Relaxed structures: P-43m Cu3TaSe4(110) on Fm-3m CeO2(110)

1 cell of Cu3TaSe4(110) on 2 of CeO2(110), with [001] along [001]; the film is strained by −3.5% and −3.5% in the plane and +2.9% along its normal. The learned potential PET-MAD placed the film on the substrate, for up to three pairs of terminations. DFT then relaxed up to 6 Å on each side of the interface, with the rest of the substrate held and the rest of the film rigid, and the same atoms of each slab alone.

The interface (20 Ce, 15 Cu, 40 O, 20 Se and 5 Ta atoms), relaxed in r2SCAN+rVV10:
100
Lattice="0 5.4222 0 -7.6681 0 0 0 0 53.76" pbc="T T F"
O -3.834 1.415 7.105
O 0 1.415 7.105
O -3.843 3.987 7.109
O -0.008 3.987 7.109
Ce -5.75 2.706 7.233
Ce -1.916 2.706 7.233
Ce -3.833 5.419 8.869
Ce 0.001 5.419 8.869
O -5.748 1.36 8.98
O -1.915 1.36 8.98
O -5.751 4.057 8.98
O -1.917 4.057 8.98
O -3.833 1.354 10.896
O 0.001 1.354 10.896
Ce -5.751 2.711 10.94
Ce -1.917 2.711 10.94
O -3.835 4.06 10.895
O -0.001 4.06 10.895
Ce -3.834 0 12.804
Ce 0 0 12.804
O -5.751 1.355 12.804
O -1.917 1.355 12.804
O -5.751 4.067 12.804
O -1.917 4.067 12.804
O -3.834 1.355 14.721
O 0 1.355 14.721
Ce -5.751 2.711 14.721
Ce -1.917 2.711 14.721
O -3.834 4.067 14.721
O 0 4.067 14.721
Ce -3.834 0 16.638
Ce 0 0 16.638
O -5.751 1.355 16.638
O -1.917 1.355 16.638
O -5.751 4.067 16.638
O -1.917 4.067 16.638
O -3.834 1.355 18.555
O 0 1.355 18.555
Ce -5.751 2.711 18.555
Ce -1.917 2.711 18.555
O -3.834 4.067 18.555
O 0 4.067 18.555
Ce -0.005 5.418 20.448
O -5.735 1.35 20.493
O -1.927 1.366 20.457
O -5.754 4.066 20.452
O -1.924 4.077 20.479
Ce -3.829 5.421 20.45
O -3.768 1.323 22.448
O -0.04 1.327 22.373
Ce -5.765 2.693 22.442
O -7.664 4.048 22.36
O -3.871 4.049 22.375
Ce -1.906 2.738 22.459
O -5.768 1.261 24.213
O -5.792 4.124 24.214
O -1.945 4.224 24.167
Ce -7.648 5.417 24.179
Ce -3.912 5.373 24.175
O -1.738 1.411 24.45
Cu -2.158 1.576 26.261
Se -4.067 2.973 26.346
Se -1.882 0.258 28.204
Se -5.935 0.218 28.296
Ta -3.96 1.61 28.308
Cu -3.912 4.338 28.332
Cu -5.852 1.527 30.328
Cu -2.002 1.541 30.303
Se -3.921 2.983 30.333
Se -0.092 2.992 30.337
Se -5.764 0.209 32.358
Se -2.104 0.205 32.359
Ta -0.098 1.607 32.357
Cu -0.102 4.306 32.359
Cu -5.846 1.53 34.403
Cu -2.009 1.529 34.402
Se -3.926 2.979 34.42
Se -0.093 2.98 34.383
Se -5.938 0.205 36.447
Se -1.93 0.209 36.446
Ta -3.932 1.607 36.445
Cu -3.936 4.306 36.447
Cu -5.843 1.529 38.49
Cu -2.011 1.53 38.491
Se -3.927 2.98 38.471
Se -0.092 2.979 38.509
Se -5.764 0.209 40.534
Se -2.104 0.205 40.535
Ta -0.098 1.607 40.533
Cu -0.102 4.306 40.535
Cu -2.054 1.579 42.53
Cu -5.884 1.46 42.617
Se -3.99 2.971 42.647
Se -0.099 2.98 42.553
Se -1.879 0.189 44.496
Se -5.925 0.214 44.692
Ta -3.947 1.592 44.669
Cu -3.916 4.301 44.665
Cu -1.804 1.843 46.126
Se -3.722 2.992 46.691

The strained slab of P-43m Cu3TaSe4(110) alone (15 Cu, 20 Se and 5 Ta atoms), relaxed in r2SCAN+rVV10:
40
Lattice="0 5.4222 0 -7.6681 0 0 0 0 33.6" pbc="T T F"
Se -3.764 2.965 6.562
Cu -1.871 1.743 7.053
Se -5.923 0.215 8.571
Ta -3.948 1.588 8.602
Cu -3.918 4.293 8.577
Se -1.882 0.173 8.752
Cu -5.873 1.48 10.633
Se -3.99 2.987 10.619
Cu -2.073 1.571 10.71
Se -0.111 2.971 10.693
Se -5.773 0.198 12.712
Se -2.114 0.193 12.713
Ta -0.108 1.595 12.711
Cu -0.111 4.294 12.713
Se -0.103 2.968 14.737
Cu -5.855 1.518 14.757
Cu -2.018 1.517 14.756
Se -3.935 2.967 14.775
Se -5.948 0.193 16.801
Se -1.939 0.198 16.8
Ta -3.942 1.595 16.799
Cu -3.946 4.294 16.801
Cu -5.852 1.517 18.844
Cu -2.021 1.518 18.845
Se -3.937 2.968 18.825
Se -0.101 2.967 18.863
Se -5.773 0.198 20.889
Se -2.114 0.193 20.889
Ta -0.108 1.595 20.887
Cu -0.111 4.294 20.889
Cu -2.064 1.567 22.884
Se -0.109 2.968 22.907
Cu -5.893 1.448 22.971
Se -4 2.959 23.001
Se -1.888 0.177 24.85
Se -5.934 0.202 25.046
Ta -3.957 1.58 25.023
Cu -3.925 4.29 25.019
Cu -1.814 1.831 26.48
Se -3.732 2.98 27.045
